Relaxed structures: In0.25Al0.75Sb/In0.75Ga0.25As0.875Sb0.125 on AlSb(001)

Each layer is strained to the substrate's lattice, and an alloy is one quasirandom cell.

Bulk In0.75Ga0.25As0.875Sb0.125, strained in its (001) plane (14 As, 4 Ga, 12 In and 2 Sb atoms), relaxed in r2SCAN+rVV10:
32
Lattice="8.7186 0 0 0 8.7186 0 0 0 11.7827" pbc="T T T"
In 0.111 4.367 0.587
In 4.253 4.381 0.645
In 0.021 8.714 0.669
Ga 4.325 8.704 0.708
As 2.268 0.017 2.124
As 6.442 0.016 2.083
As 2.167 4.333 2.216
Sb 6.554 4.35 2.179
In 2.152 6.559 3.624
In 2.224 2.149 3.722
In 6.58 6.659 3.689
In 6.477 2.071 3.789
As 0.017 2.154 5.188
As 0.021 6.564 5.162
Sb 4.351 6.545 5.334
As 4.323 2.162 5.382
In 0.019 4.371 6.663
In 0.032 8.706 6.681
Ga 4.33 0.064 6.755
Ga 4.346 4.287 6.752
As 6.454 0.015 8.046
As 6.447 4.339 8.081
As 2.267 8.641 8.125
As 2.279 4.442 8.158
In 2.226 2.15 9.549
Ga 2.242 6.581 9.527
In 6.485 6.557 9.547
In 6.49 2.158 9.577
As 0.117 6.559 10.869
As 0.014 2.161 10.954
As 4.248 6.651 11.025
As 4.34 2.069 11.116

A superlattice of the two layers (17 Al, 20 As, 5 Ga, 26 In and 28 Sb atoms), relaxed in r2SCAN:
96
Lattice="8.7186 0 0 0 8.7186 0 0 0 36.6817" pbc="T T T"
Al 8.675 4.342 0.736
In 8.704 0.007 0.857
Al 4.383 0.122 0.921
Al 4.398 4.229 0.887
Sb 2.14 4.323 2.262
Sb 2.254 0.029 2.428
Sb 6.576 4.321 2.426
Sb 6.475 0.031 2.54
In 2.191 6.487 4.013
Al 6.53 6.51 3.971
In 2.155 2.226 4.083
Al 6.558 2.204 4.062
Sb 4.465 6.521 5.623
Sb 8.616 6.532 5.609
Sb 4.445 2.193 5.67
Sb 8.627 2.184 5.712
Al 4.399 4.375 7.165
Al 8.674 4.389 7.181
Al 4.399 8.699 7.159
Al 8.679 8.686 7.177
Sb 2.19 4.447 8.625
Sb 2.183 8.631 8.648
Sb 6.523 4.366 8.737
Sb 6.536 8.713 8.759
In 2.196 2.193 10.273
Al 6.526 2.197 10.261
Al 2.196 6.523 10.27
Al 6.526 6.522 10.268
Sb 8.706 6.439 11.766
Sb 4.377 6.529 11.823
Sb 4.464 2.186 11.91
Sb 8.618 2.281 11.851
Al 4.401 4.384 13.409
Al 4.427 8.691 13.375
In 8.645 8.695 13.393
Al 8.663 4.386 13.453
Sb 2.193 4.374 14.87
Sb 2.27 8.708 14.851
Sb 6.505 4.389 15.061
Sb 6.44 8.692 15.1
In 2.234 2.155 16.549
Al 6.488 2.181 16.588
In 2.215 6.568 16.591
Al 6.501 6.54 16.659
Sb 8.653 2.155 18.085
Sb 8.657 6.562 18.182
Sb 4.428 2.09 18.253
Sb 4.418 6.635 18.292
In 0.072 4.315 19.8
In 4.284 4.35 19.849
Ga 4.382 0.017 19.902
In 8.697 0.046 19.893
As 2.279 0.036 21.272
As 6.441 0.057 21.338
As 2.166 4.324 21.374
Sb 6.55 4.319 21.426
In 2.156 6.565 22.772
In 2.23 2.151 22.898
In 6.583 6.659 22.881
In 6.477 2.077 23.052
As 0.035 6.568 24.327
As 0.04 2.156 24.386
Sb 4.341 6.546 24.498
As 4.304 2.165 24.581
In 0.028 4.381 25.834
Ga 4.322 0.059 25.923
Ga 4.337 4.294 25.924
In 0.041 8.701 25.854
As 6.452 0.014 27.2
As 6.445 4.342 27.237
As 2.28 4.448 27.326
As 2.269 8.637 27.289
In 2.228 2.149 28.697
In 6.485 2.156 28.728
Ga 2.244 6.584 28.678
In 6.481 6.559 28.696
As 0.121 6.562 29.996
As 0.016 2.16 30.09
As 4.242 6.657 30.167
As 4.335 2.063 30.265
In 0.124 4.374 31.485
In 4.24 4.386 31.549
In 0.031 8.708 31.572
Ga 4.314 8.698 31.641
Sb 6.556 4.371 33.038
As 6.457 8.714 32.971
As 2.25 0.004 33.061
As 2.166 4.343 33.125
In 6.509 2.082 34.602
In 2.2 2.16 34.622
In 2.136 6.546 34.569
In 6.59 6.649 34.584
As 8.699 2.232 36.082
As 8.714 6.477 36.114
As 4.374 2.157 36.184
Sb 4.371 6.553 36.24
